Relaxed structures from a DFT study of these cases:
- HfCl4 adsorbed on a full inhibitor layer of acetylacetone (enol) (bound by Hacac + OH* → C5H7O2* + H2O; 2.8 per nm²) on Cu2O(100) with 5.6 bridging OH per nm² (a model of copper's native oxide)
- the reaction [C5H7O2]* + HfCl4 → Cl* + [C5H7O2]HfCl3* at a full inhibitor layer of acetylacetone (enol) (bound by Hacac + OH* → C5H7O2* + H2O; 2.8 per nm²) on Cu2O(100) with 5.6 bridging OH per nm² (a model of copper's native oxide)
- the reaction HfCl4 → HfCl3* + Cl* at a full inhibitor layer of acetylacetone (enol) (bound by Hacac + OH* → C5H7O2* + H2O; 2.8 per nm²) on Cu2O(100) with 5.6 bridging OH per nm² (a model of copper's native oxide)
- the reaction O-H* + HfCl4 → O-HfCl3* + HCl at a full inhibitor layer of acetylacetone (enol) (bound by Hacac + OH* → C5H7O2* + H2O; 2.8 per nm²) on Cu2O(100) with 5.6 bridging OH per nm² (a model of copper's native oxide)
- HfCl4 adsorbed on a full inhibitor layer of acetylacetone (enol) (bound by Hacac + OH* → C5H7O2* + H2O; 2.8 per nm²), less one molecule per cell, on Cu2O(100) with 5.6 bridging OH per nm² (a model of copper's native oxide)
- the reaction [C5H7O2]* + HfCl4 → Cl* + [C5H7O2]HfCl3* at a full inhibitor layer of acetylacetone (enol) (bound by Hacac + OH* → C5H7O2* + H2O; 2.8 per nm²), less one molecule per cell, on Cu2O(100) with 5.6 bridging OH per nm² (a model of copper's native oxide)
- the reaction O-H* + HfCl4 → O-HfCl3* + HCl at a full inhibitor layer of acetylacetone (enol) (bound by Hacac + OH* → C5H7O2* + H2O; 2.8 per nm²), less one molecule per cell, on Cu2O(100) with 5.6 bridging OH per nm² (a model of copper's native oxide)

They can include metastable forms and reference structures, such as a clean host or a free molecule. Learned potentials proposed many of the starting structures, and made any amorphous part.

A slab (C20Cl4Cu64H40HfO44), relaxed in r2SCAN+rVV10 with the first 56 atoms held:
173
Lattice="11.9648 0 0 0 11.9648 0 0 0 30" pbc="T T F"
H 2.984 0.804 6.008
H 8.967 0.816 6.012
H 5.975 3.802 6.002
H 11.955 3.81 6.005
H 2.991 6.791 6.003
H 8.97 6.787 6
H 5.982 9.79 6.003
H 11.963 9.783 6.015
O 5.976 2.989 6.521
O 11.957 2.994 6.521
O 2.989 5.976 6.522
O 8.971 5.975 6.521
O 5.98 8.975 6.521
O 11.962 8.967 6.53
O 2.984 11.954 6.526
O 8.966 11.963 6.525
Cu 1.565 0.014 7.71
Cu 4.402 0.014 7.711
Cu 7.549 0.019 7.712
Cu 10.384 0.017 7.71
Cu 1.411 3.013 7.706
Cu 4.558 3.011 7.706
Cu 7.394 3.013 7.707
Cu 10.54 3.014 7.707
Cu 1.57 6.001 7.707
Cu 4.406 5.999 7.709
Cu 7.552 5.999 7.706
Cu 10.388 6.001 7.708
Cu 1.416 8.988 7.714
Cu 4.563 8.997 7.707
Cu 7.397 8.995 7.708
Cu 10.542 8.988 7.713
O 5.975 0.001 8.656
O 2.984 2.989 8.651
O 8.967 2.991 8.653
O 5.98 5.982 8.652
O 11.962 5.983 8.652
O 2.992 8.972 8.655
O 8.968 8.971 8.656
O 11.957 11.963 8.655
Cu 2.983 1.487 9.713
Cu 5.978 1.505 9.71
Cu 8.969 1.488 9.714
Cu 11.959 1.503 9.708
Cu 2.985 4.491 9.708
Cu 5.98 4.481 9.716
Cu 8.97 4.493 9.71
Cu 11.96 4.482 9.714
Cu 2.989 7.469 9.715
Cu 5.978 7.486 9.708
Cu 8.969 7.469 9.718
Cu 11.961 7.485 9.71
Cu 2.986 10.476 9.71
Cu 5.977 10.463 9.717
Cu 8.969 10.476 9.71
Cu 11.958 10.46 9.715
O 6.036 2.99 10.79
O 11.913 2.989 10.788
O 2.926 5.977 10.788
O 9.039 5.978 10.791
O 0.052 8.97 10.79
O 5.93 8.97 10.79
O 3.054 11.963 10.789
O 8.903 11.963 10.788
Cu 4.52 2.955 11.825
Cu 7.519 5.946 11.822
Cu 10.501 8.929 11.825
Cu 1.534 11.923 11.818
Cu 10.397 11.955 11.843
Cu 7.477 0.001 11.947
Cu 1.435 2.981 11.854
Cu 7.521 2.993 11.883
Cu 10.484 3.007 11.941
Cu 4.416 5.976 11.85
Cu 10.52 5.968 11.893
Cu 1.536 8.964 11.885
Cu 4.5 8.978 11.942
Cu 7.418 8.954 11.854
Cu 4.533 11.948 11.892
Cu 1.504 5.986 11.951
O 2.982 2.958 12.832
O 5.971 5.953 12.815
O 8.963 8.924 12.832
O 11.95 11.925 12.808
O 8.988 3.009 12.992
O 0.016 5.964 13.013
O 3.004 8.966 12.992
O 5.992 11.938 13.014
Cu 3.034 1.418 13.825
Cu 0.101 1.516 13.769
Cu 6.012 4.418 13.814
Cu 3.072 4.515 13.791
Cu 9.03 7.394 13.838
Cu 6.097 7.504 13.782
Cu 0.013 10.395 13.816
Cu 9.039 10.504 13.759
Cu 5.99 1.601 13.882
Cu 9 4.615 13.9
Cu 11.955 7.589 13.888
Cu 3.004 10.579 13.886
Cu 8.974 1.455 14.02
Cu 0.036 4.411 14.048
Cu 3.001 7.414 14.027
Cu 6.016 10.388 14.053
O 6.042 3.05 15.042
O 3.069 0.054 15.057
O 0.164 2.828 15.101
O 3.121 5.849 15.102
O 9.074 6.042 15.086
O 6.161 8.815 15.117
O 0.028 9.036 15.054
O 9.076 11.841 15.072
H 3.97 0.027 15.438
H 6.937 3.031 15.436
H 0.924 9.014 15.446
H 9.978 6.015 15.458
O 8.607 2.547 15.915
O 11.647 5.487 15.938
O 2.596 8.515 15.893
O 5.616 11.461 15.943
H 8.645 9.561 16.246
H 11.695 0.534 16.293
H 5.772 6.507 16.268
H 1.437 0.899 16.428
C 0.173 2.61 16.387
H 2.741 3.589 16.38
H 4.454 3.96 16.411
C 3.18 5.665 16.392
C 6.142 8.595 16.403
H 10.356 9.911 16.432
C 9.101 11.634 16.358
H 7.456 6.925 16.496
C 0.445 1.199 16.788
C 3.481 4.268 16.816
C 6.437 7.19 16.807
C 9.353 10.22 16.758
C 2.687 8.028 17.047
C 8.668 2.032 17.059
C 11.666 4.965 17.08
C 5.602 10.938 17.085
C 8.937 0.662 17.307
C 11.937 3.598 17.335
C 3.003 6.674 17.323
C 5.896 9.576 17.348
H 9.252 10.078 17.833
H 0.375 1.059 17.866
H 3.472 4.157 17.899
H 6.318 7.038 17.878
H 4.335 0.428 17.985
H 10.421 6.39 18.047
H 2.823 9.924 18.009
H 8.911 3.878 18.092
C 8.385 2.933 18.233
H 7.314 3.16 18.242
C 11.362 5.872 18.245
C 2.378 8.947 18.2
H 1.293 9.09 18.238
C 5.241 11.837 18.24
H 8.991 0.35 18.341
H 0.177 6.637 18.302
H 6.042 0.607 18.368
H 11.96 3.279 18.369
H 3.085 6.385 18.362
H 5.891 9.255 18.381
H 8.657 2.487 19.19
H 11.299 5.346 19.197
H 2.711 8.559 19.162
H 5.097 11.299 19.175
Cl 8.566 7.823 19.923
Cl 11.321 10.433 20.072
Cl 7.773 11.376 20.875
Hf 9.347 9.7 21.003
Cl 9.709 9.189 23.215

A slab (C20Cl4Cu64H40HfO44), relaxed in r2SCAN+rVV10 with the first 56 atoms held:
173
Lattice="11.9648 0 0 0 11.9648 0 0 0 30" pbc="T T F"
H 2.984 0.804 6.008
H 8.967 0.816 6.012
H 5.975 3.802 6.002
H 11.955 3.81 6.005
H 2.991 6.791 6.003
H 8.97 6.787 6
H 5.982 9.79 6.003
H 11.963 9.783 6.015
O 5.976 2.989 6.521
O 11.957 2.994 6.521
O 2.989 5.976 6.522
O 8.971 5.975 6.521
O 5.98 8.975 6.521
O 11.962 8.967 6.53
O 2.984 11.954 6.526
O 8.966 11.963 6.525
Cu 1.565 0.014 7.71
Cu 4.402 0.014 7.711
Cu 7.549 0.019 7.712
Cu 10.384 0.017 7.71
Cu 1.411 3.013 7.706
Cu 4.558 3.011 7.706
Cu 7.394 3.013 7.707
Cu 10.54 3.014 7.707
Cu 1.57 6.001 7.707
Cu 4.406 5.999 7.709
Cu 7.552 5.999 7.706
Cu 10.388 6.001 7.708
Cu 1.416 8.988 7.714
Cu 4.563 8.997 7.707
Cu 7.397 8.995 7.708
Cu 10.542 8.988 7.713
O 5.975 0.001 8.656
O 2.984 2.989 8.651
O 8.967 2.991 8.653
O 5.98 5.982 8.652
O 11.962 5.983 8.652
O 2.992 8.972 8.655
O 8.968 8.971 8.656
O 11.957 11.963 8.655
Cu 2.983 1.487 9.713
Cu 5.978 1.505 9.71
Cu 8.969 1.488 9.714
Cu 11.959 1.503 9.708
Cu 2.985 4.491 9.708
Cu 5.98 4.481 9.716
Cu 8.97 4.493 9.71
Cu 11.96 4.482 9.714
Cu 2.989 7.469 9.715
Cu 5.978 7.486 9.708
Cu 8.969 7.469 9.718
Cu 11.961 7.485 9.71
Cu 2.986 10.476 9.71
Cu 5.977 10.463 9.717
Cu 8.969 10.476 9.71
Cu 11.958 10.46 9.715
O 6.034 2.991 10.79
O 11.91 2.989 10.787
O 2.926 5.977 10.789
O 9.04 5.978 10.792
O 0.051 8.969 10.791
O 5.929 8.97 10.79
O 3.057 11.963 10.788
O 8.898 11.963 10.788
Cu 4.517 2.958 11.825
Cu 7.521 5.941 11.823
Cu 10.499 8.927 11.828
Cu 1.534 11.913 11.812
Cu 10.389 11.943 11.846
Cu 1.434 2.984 11.85
Cu 7.518 2.986 11.885
Cu 10.478 2.991 11.937
Cu 4.416 5.975 11.852
Cu 10.521 5.967 11.894
Cu 1.538 8.965 11.884
Cu 4.5 8.979 11.944
Cu 7.414 8.954 11.86
Cu 4.533 11.953 11.893
Cu 7.479 0.004 11.953
Cu 1.502 5.986 11.95
O 2.979 2.965 12.833
O 5.973 5.949 12.816
O 8.961 8.92 12.837
O 11.949 11.896 12.799
O 8.985 2.978 12.992
O 0.015 5.967 13.016
O 3.004 8.97 12.995
O 5.99 11.945 13.015
Cu 0.111 1.515 13.718
Cu 3.022 1.424 13.826
Cu 5.987 4.417 13.82
Cu 3.062 4.529 13.787
Cu 9.032 7.386 13.837
Cu 6.069 7.503 13.78
Cu 0.026 10.372 13.815
Cu 9.05 10.489 13.781
Cu 5.965 1.605 13.888
Cu 9.008 4.586 13.897
Cu 0.009 7.584 13.899
Cu 2.998 10.584 13.891
Cu 8.962 1.419 14.017
Cu 0.026 4.414 14.047
Cu 3 7.424 14.034
Cu 5.998 10.391 14.045
O 3.055 0.06 15.062
O 0.154 2.816 15.068
O 6.002 3.052 15.053
O 3.101 5.859 15.107
O 9.081 6.022 15.072
O 6.123 8.82 15.11
O 0.053 9.025 15.068
O 9.085 11.82 15.097
H 3.955 0.035 15.444
H 6.9 3.03 15.441
H 9.981 5.997 15.453
H 0.95 9.01 15.457
O 8.57 2.52 15.882
O 2.636 8.537 15.913
O 5.617 11.481 15.931
O 11.647 5.454 15.965
H 11.646 0.492 16.093
C 0.105 2.557 16.345
H 5.744 6.531 16.339
H 8.711 9.549 16.347
H 1.358 0.845 16.448
H 2.629 3.61 16.355
H 4.355 3.92 16.435
C 3.14 5.668 16.396
H 7.449 6.926 16.424
C 6.155 8.614 16.397
H 10.415 9.944 16.438
C 9.122 11.632 16.387
C 0.329 1.128 16.705
C 3.382 4.258 16.816
C 6.462 7.214 16.807
C 9.425 10.236 16.813
C 8.634 2.032 17.038
C 11.628 4.901 17.093
C 2.725 8.045 17.064
C 5.653 10.968 17.076
C 8.927 0.674 17.317
C 11.858 3.52 17.317
C 2.995 6.679 17.331
C 5.946 9.607 17.34
H 0.134 0.932 17.757
H 3.341 4.139 17.898
H 6.424 7.084 17.887
H 9.383 10.118 17.895
H 4.466 0.5 18.009
H 2.848 9.963 17.987
H 7.282 3.254 18.12
H 8.924 3.873 18.061
H 10.394 6.32 18.09
C 8.335 2.963 18.183
C 2.469 8.969 18.228
C 5.362 11.885 18.24
H 6.191 0.627 18.336
H 11.838 3.17 18.34
C 11.329 5.786 18.276
H 0.153 6.539 18.348
H 8.99 0.382 18.357
H 3.068 6.381 18.37
H 1.386 9.057 18.369
H 5.987 9.299 18.376
H 8.524 2.522 19.162
H 11.259 5.24 19.216
H 2.907 8.61 19.159
H 5.233 11.349 19.181
Cl 2.134 1.303 19.859
Cl 5.252 3.381 20.259
Hf 3.79 1.954 21.316
Cl 4.908 0.119 22.149
Cl 2.819 3.08 23.072

A slab (C20Cl4Cu64H40HfO44), relaxed in r2SCAN+rVV10 with the first 56 atoms held:
173
Lattice="11.9648 0 0 0 11.9648 0 0 0 30" pbc="T T F"
H 2.984 0.804 6.008
H 8.967 0.816 6.012
H 5.975 3.802 6.002
H 11.955 3.81 6.005
H 2.991 6.791 6.003
H 8.97 6.787 6
H 5.982 9.79 6.003
H 11.963 9.783 6.015
O 5.976 2.989 6.521
O 11.957 2.994 6.521
O 2.989 5.976 6.522
O 8.971 5.975 6.521
O 5.98 8.975 6.521
O 11.962 8.967 6.53
O 2.984 11.954 6.526
O 8.966 11.963 6.525
Cu 1.565 0.014 7.71
Cu 4.402 0.014 7.711
Cu 7.549 0.019 7.712
Cu 10.384 0.017 7.71
Cu 1.411 3.013 7.706
Cu 4.558 3.011 7.706
Cu 7.394 3.013 7.707
Cu 10.54 3.014 7.707
Cu 1.57 6.001 7.707
Cu 4.406 5.999 7.709
Cu 7.552 5.999 7.706
Cu 10.388 6.001 7.708
Cu 1.416 8.988 7.714
Cu 4.563 8.997 7.707
Cu 7.397 8.995 7.708
Cu 10.542 8.988 7.713
O 5.975 0.001 8.656
O 2.984 2.989 8.651
O 8.967 2.991 8.653
O 5.98 5.982 8.652
O 11.962 5.983 8.652
O 2.992 8.972 8.655
O 8.968 8.971 8.656
O 11.957 11.963 8.655
Cu 2.983 1.487 9.713
Cu 5.978 1.505 9.71
Cu 8.969 1.488 9.714
Cu 11.959 1.503 9.708
Cu 2.985 4.491 9.708
Cu 5.98 4.481 9.716
Cu 8.97 4.493 9.71
Cu 11.96 4.482 9.714
Cu 2.989 7.469 9.715
Cu 5.978 7.486 9.708
Cu 8.969 7.469 9.718
Cu 11.961 7.485 9.71
Cu 2.986 10.476 9.71
Cu 5.977 10.463 9.717
Cu 8.969 10.476 9.71
Cu 11.958 10.46 9.715
O 8.903 -0.001 10.787
O 6.023 2.99 10.789
O 11.909 2.989 10.786
O 2.896 5.977 10.787
O 9.05 5.979 10.791
O 0.06 8.969 10.792
O 5.93 8.971 10.791
O 3.069 11.962 10.788
Cu 4.504 2.954 11.822
Cu 7.517 5.935 11.801
Cu 4.393 5.965 11.837
Cu 10.505 8.939 11.826
Cu 7.432 8.968 11.842
Cu 1.549 11.917 11.815
Cu 10.398 11.954 11.84
Cu 7.48 0.011 11.948
Cu 1.426 2.968 11.857
Cu 7.513 3.004 11.875
Cu 10.475 3.014 11.931
Cu 10.516 5.967 11.912
Cu 1.538 8.961 11.897
Cu 4.502 8.96 11.95
Cu 4.548 11.944 11.89
Cu 1.486 5.982 11.966
O 2.97 2.945 12.838
O 5.958 5.935 12.778
O 8.97 8.949 12.839
O 11.961 11.911 12.793
O 8.98 3.035 12.98
O 0.005 5.952 13.042
O 3.006 8.941 13.007
O 5.999 11.94 13.021
Cu 6.174 7.513 13.692
Cu 3.07 1.402 13.821
Cu 0.054 1.503 13.755
Cu 5.984 4.408 13.79
Cu 3.041 4.511 13.79
Cu 9.012 7.413 13.847
Cu 11.935 10.388 13.81
Cu 9.015 10.523 13.785
Cu 5.979 1.608 13.878
Cu 8.974 4.633 13.908
Cu 11.909 7.582 13.9
Cu 3.061 10.553 13.897
Cu 8.972 1.476 13.999
Cu 2.909 7.396 14.047
Cu 6.068 10.383 14.045
Cu 11.955 4.401 14.074
O 6.009 3.057 15.037
O 3.17 0.035 15.053
O 0.092 2.802 15.097
O 3.042 5.828 15.12
O 9.011 6.061 15.1
O 6.256 8.791 15.07
O 11.909 9.037 15.054
O 9.052 11.882 15.077
H 4.083 0.03 15.4
H 6.905 3.047 15.428
H 9.894 6.023 15.515
H 0.831 9.012 15.469
O 8.593 2.615 15.853
O 2.456 8.472 15.931
O 11.566 5.442 16.002
H 5.528 6.456 15.986
O 5.744 11.406 15.988
H 11.762 0.481 16.267
H 1.5 0.891 16.345
C 6.028 8.49 16.318
C 0.188 2.568 16.378
H 2.769 3.536 16.359
H 4.456 3.994 16.435
C 3.098 5.632 16.408
H 7.201 6.726 16.428
H 10.237 9.907 16.352
C 9.115 11.72 16.37
H 8.495 9.696 16.466
C 6.174 7.044 16.647
C 0.513 1.159 16.744
C 3.461 4.247 16.821
C 9.33 10.314 16.816
C 8.715 2.142 17.009
C 11.719 4.915 17.129
C 2.516 7.968 17.08
C 5.49 10.815 17.066
C 9.003 0.783 17.29
C 0.038 3.541 17.346
C 2.871 6.623 17.347
C 5.683 9.425 17.281
H 5.919 6.825 17.683
H 3.986 0.141 17.821
H 0.491 1 17.822
H 3.433 4.12 17.903
H 8.792 4.083 17.887
H 9.397 10.239 17.899
H 11.406 6.818 18.052
H 2.597 9.839 18.096
C 8.471 3.079 18.165
C 2.14 8.858 18.237
H 1.054 9.004 18.218
C 4.913 11.648 18.181
H 9.097 0.501 18.33
H 5.425 9.03 18.255
H 5.605 0.497 18.409
H 7.392 3.119 18.352
H 0.156 3.219 18.373
C 11.575 5.786 18.353
H 2.946 6.326 18.384
H 10.736 5.442 18.964
H 0.507 5.726 18.974
H 8.964 2.757 19.083
Cl 8.575 7.512 19.096
H 4.709 11.078 19.088
H 2.419 8.446 19.205
Cl 7.63 10.929 20.444
Hf 7.419 8.651 20.719
Cl 5.201 8.004 20.793
Cl 8.36 8.098 22.744

A slab (C20Cu64H40O44), relaxed in r2SCAN+rVV10 with the first 56 atoms held:
168
Lattice="11.9648 0 0 0 11.9648 0 0 0 27.5" pbc="T T F"
H 2.984 0.804 6.008
H 8.967 0.816 6.012
H 5.975 3.802 6.002
H 11.955 3.81 6.005
H 2.991 6.791 6.003
H 8.97 6.787 6
H 5.982 9.79 6.003
H 11.963 9.783 6.015
O 5.976 2.989 6.521
O 11.957 2.994 6.521
O 2.989 5.976 6.522
O 8.971 5.975 6.521
O 5.98 8.975 6.521
O 11.962 8.967 6.53
O 2.984 11.954 6.526
O 8.966 11.963 6.525
Cu 1.565 0.014 7.71
Cu 4.402 0.014 7.711
Cu 7.549 0.019 7.711
Cu 10.384 0.017 7.71
Cu 1.411 3.013 7.706
Cu 4.558 3.011 7.706
Cu 7.394 3.013 7.707
Cu 10.54 3.014 7.707
Cu 1.57 6.001 7.706
Cu 4.406 5.999 7.708
Cu 7.552 5.999 7.706
Cu 10.388 6.001 7.708
Cu 1.416 8.988 7.714
Cu 4.563 8.997 7.706
Cu 7.397 8.995 7.708
Cu 10.542 8.988 7.713
O 5.975 0.001 8.656
O 2.984 2.989 8.651
O 8.967 2.991 8.653
O 5.98 5.982 8.652
O 11.962 5.983 8.652
O 2.992 8.972 8.655
O 8.968 8.971 8.656
O 11.957 11.963 8.655
Cu 2.983 1.487 9.713
Cu 5.978 1.505 9.71
Cu 8.969 1.488 9.714
Cu 11.959 1.503 9.708
Cu 2.985 4.491 9.708
Cu 5.98 4.481 9.716
Cu 8.97 4.493 9.71
Cu 11.96 4.482 9.714
Cu 2.989 7.469 9.715
Cu 5.978 7.486 9.708
Cu 8.969 7.469 9.718
Cu 11.961 7.485 9.71
Cu 2.986 10.476 9.71
Cu 5.977 10.463 9.717
Cu 8.969 10.476 9.71
Cu 11.958 10.46 9.715
O 6.035 2.99 10.79
O 11.908 2.99 10.787
O 2.915 5.977 10.788
O 9.046 5.978 10.791
O 0.05 8.97 10.791
O 5.929 8.97 10.789
O 3.058 11.962 10.789
O 8.898 11.962 10.789
Cu 4.518 2.952 11.824
Cu 7.521 5.942 11.813
Cu 4.409 5.966 11.844
Cu 10.5 8.932 11.83
Cu 1.534 11.922 11.813
Cu 10.391 11.946 11.847
Cu 1.431 2.974 11.853
Cu 7.519 2.976 11.883
Cu 10.478 2.99 11.938
Cu 10.52 5.965 11.901
Cu 1.536 8.955 11.883
Cu 4.498 8.971 11.939
Cu 7.415 8.955 11.857
Cu 4.533 11.948 11.897
Cu 7.477 -0.001 11.955
Cu 1.495 5.98 11.956
O 2.979 2.948 12.829
O 5.97 5.943 12.801
O 8.961 8.929 12.837
O 11.95 11.918 12.803
O 8.985 2.965 12.992
O 0.011 5.957 13.027
O 3.002 8.944 12.99
O 5.99 11.939 13.021
Cu 3.012 1.406 13.819
Cu 0.073 1.512 13.763
Cu 6.01 4.412 13.807
Cu 3.071 4.508 13.783
Cu 9.005 7.387 13.828
Cu 6.057 7.494 13.771
Cu 0.033 10.389 13.812
Cu 9.05 10.491 13.788
Cu 5.988 1.599 13.895
Cu 8.977 4.583 13.879
Cu 0.01 7.582 13.901
Cu 2.984 10.563 13.874
Cu 8.978 1.416 14.029
Cu 2.999 7.397 14.03
Cu 11.958 4.404 14.058
Cu 5.973 10.386 14.053
O 3.023 0.036 15.047
O 6.043 3.054 15.047
O 0.109 2.819 15.102
O 3.111 5.832 15.105
O 9.023 6.018 15.055
O 6.093 8.805 15.106
O 0.068 9.035 15.056
O 9.085 11.817 15.107
H 3.915 0.007 15.449
H 6.942 3.036 15.432
H 0.968 9.017 15.439
H 9.916 5.986 15.454
O 8.601 2.524 15.905
O 2.633 8.504 15.912
O 5.559 11.453 15.945
O 11.561 5.466 15.961
H 11.689 0.516 16.289
H 2.706 3.563 16.34
H 5.726 6.512 16.321
H 1.427 0.902 16.397
C 0.14 2.596 16.386
H 4.417 3.929 16.426
C 3.148 5.637 16.393
H 7.43 6.902 16.402
C 6.137 8.593 16.391
H 8.703 9.548 16.352
H 10.41 9.931 16.436
C 9.126 11.627 16.396
C 0.438 1.188 16.776
C 3.434 4.234 16.808
C 6.445 7.19 16.791
C 9.425 10.228 16.816
C 8.653 2.028 17.057
C 11.61 4.94 17.1
C 2.682 8.002 17.061
C 5.628 10.94 17.089
C 8.937 0.666 17.331
C 11.903 3.576 17.343
C 2.964 6.639 17.331
C 5.937 9.581 17.341
H 0.389 1.041 17.854
H 3.393 4.108 17.889
H 6.411 7.055 17.871
H 9.386 10.108 17.898
H 4.328 0.285 18.147
H 8.877 3.892 18.058
H 10.384 6.357 18.114
H 2.908 9.861 18.073
H 6.025 0.729 18.221
C 8.349 2.95 18.21
H 7.278 3.176 18.196
C 2.377 8.92 18.218
H 1.306 9.149 18.201
C 11.332 5.839 18.278
H 0.145 6.605 18.316
C 5.338 11.846 18.259
H 8.995 0.369 18.369
H 11.944 3.251 18.374
H 3.019 6.339 18.368
H 5.997 9.267 18.375
H 8.605 2.525 19.18
H 11.303 5.307 19.228
H 2.63 8.49 19.187
H 5.424 11.346 19.223

A slab (C20Cu64H40O44), relaxed in r2SCAN+rVV10 with the first 56 atoms held:
168
Lattice="11.9648 0 0 0 11.9648 0 0 0 27.5" pbc="T T F"
H 2.984 0.804 6.008
H 8.967 0.816 6.012
H 5.975 3.802 6.002
H 11.955 3.81 6.005
H 2.991 6.791 6.003
H 8.97 6.787 6
H 5.982 9.79 6.003
H 11.963 9.783 6.015
O 5.976 2.989 6.521
O 11.957 2.994 6.521
O 2.989 5.976 6.522
O 8.971 5.975 6.521
O 5.98 8.975 6.521
O 11.962 8.967 6.53
O 2.984 11.954 6.526
O 8.966 11.963 6.525
Cu 1.565 0.014 7.71
Cu 4.402 0.014 7.711
Cu 7.549 0.019 7.711
Cu 10.384 0.017 7.71
Cu 1.411 3.013 7.706
Cu 4.558 3.011 7.706
Cu 7.394 3.013 7.707
Cu 10.54 3.014 7.707
Cu 1.57 6.001 7.706
Cu 4.406 5.999 7.708
Cu 7.552 5.999 7.706
Cu 10.388 6.001 7.708
Cu 1.416 8.988 7.714
Cu 4.563 8.997 7.706
Cu 7.397 8.995 7.708
Cu 10.542 8.988 7.713
O 5.975 0.001 8.656
O 2.984 2.989 8.651
O 8.967 2.991 8.653
O 5.98 5.982 8.652
O 11.962 5.983 8.652
O 2.992 8.972 8.655
O 8.968 8.971 8.656
O 11.957 11.963 8.655
Cu 2.983 1.487 9.713
Cu 5.978 1.505 9.71
Cu 8.969 1.488 9.714
Cu 11.959 1.503 9.708
Cu 2.985 4.491 9.708
Cu 5.98 4.481 9.716
Cu 8.97 4.493 9.71
Cu 11.96 4.482 9.714
Cu 2.989 7.469 9.715
Cu 5.978 7.486 9.708
Cu 8.969 7.469 9.718
Cu 11.961 7.485 9.71
Cu 2.986 10.476 9.71
Cu 5.977 10.463 9.717
Cu 8.969 10.476 9.71
Cu 11.958 10.46 9.715
O 3.024 0 10.79
O 6.003 2.992 10.791
O 11.905 2.988 10.788
O 2.958 5.977 10.782
O 9.038 5.978 10.794
O 5.982 8.971 10.789
O 11.957 8.967 10.787
O 8.937 11.963 10.798
Cu 4.484 2.954 11.828
Cu 7.522 5.948 11.83
Cu 4.447 6.004 11.845
Cu 1.492 8.979 11.845
Cu 1.519 11.895 11.847
Cu 7.501 0.014 11.946
Cu 1.414 2.967 11.873
Cu 7.487 2.971 11.883
Cu 10.47 2.966 11.935
Cu 10.522 5.942 11.892
Cu 1.532 5.97 11.937
Cu 10.466 8.934 11.852
Cu 4.514 9.012 11.887
Cu 7.448 8.984 11.886
Cu 10.41 11.92 11.887
Cu 4.512 11.956 11.884
O 5.985 5.988 12.837
O 2.956 2.962 12.857
O 2.99 9.042 12.885
O 8.967 8.96 12.914
O 11.954 11.834 12.873
O 5.991 0.005 12.98
O 8.965 2.939 12.975
O 0.037 5.894 12.988
Cu 2.987 1.418 13.848
Cu 0.083 1.473 13.762
Cu 5.921 4.438 13.815
Cu 3.095 4.535 13.788
Cu 8.991 7.383 13.848
Cu 6.131 7.545 13.793
Cu 5.889 1.623 13.864
Cu 8.951 4.556 13.864
Cu 0.084 7.505 13.876
Cu 2.989 7.469 13.89
Cu 11.948 10.295 13.875
Cu 9.033 10.531 13.867
Cu 2.961 10.592 13.895
Cu 8.938 1.413 14.047
Cu 11.933 4.358 14.042
Cu 6.081 10.441 14.039
O 5.857 3.065 15.037
O 3.156 5.947 15.015
O 9.007 5.988 15.047
O 3.01 0.057 15.087
O 0.056 2.783 15.107
O 6.246 8.878 15.105
O 11.947 8.907 15.1
O 9.059 11.86 15.195
H 9.903 5.937 15.437
H 3.91 0.031 15.465
H 6.74 3.043 15.456
H 11.057 8.809 15.463
O 3.177 8.706 15.654
O 8.418 2.569 15.867
O 5.625 11.532 15.907
O 11.515 5.426 15.954
H 11.683 0.458 16.215
H 2.389 3.815 16.336
C 3.018 5.847 16.316
C 0.038 2.551 16.388
H 5.633 6.651 16.404
H 7.374 6.882 16.39
C 6.228 8.681 16.394
H 8.977 9.614 16.424
H 1.384 0.912 16.481
C 9.108 11.743 16.49
H 4.111 4.051 16.569
C 0.355 1.148 16.78
C 3.126 4.452 16.835
C 6.439 7.266 16.816
C 2.799 8.299 16.77
H 10.571 10.259 16.859
C 8.53 2.147 17.042
C 9.492 10.39 17
C 11.502 4.895 17.093
C 5.705 11.037 17.056
C 2.812 6.921 17.153
C 11.751 3.523 17.343
C 6.034 9.683 17.327
C 8.884 0.814 17.377
H 2.578 10.31 17.444
H 0.222 0.976 17.847
H 1.195 9.257 17.777
C 2.289 9.31 17.764
H 5.095 0.947 17.877
H 8.579 4.102 17.882
H 2.976 4.399 17.912
H 6.443 7.158 17.9
H 10.222 6.269 18.092
H 9.259 10.269 18.057
C 8.214 3.112 18.155
H 2.635 6.691 18.196
C 5.406 11.932 18.235
H 7.125 3.181 18.25
C 11.197 5.802 18.258
H 11.937 6.605 18.271
H 8.975 0.573 18.428
H 11.753 3.195 18.373
H 6.063 9.382 18.367
H 2.648 9.106 18.775
H 6.298 0.077 18.857
H 4.622 11.499 18.862
H 8.625 2.805 19.116
H 11.193 5.287 19.218
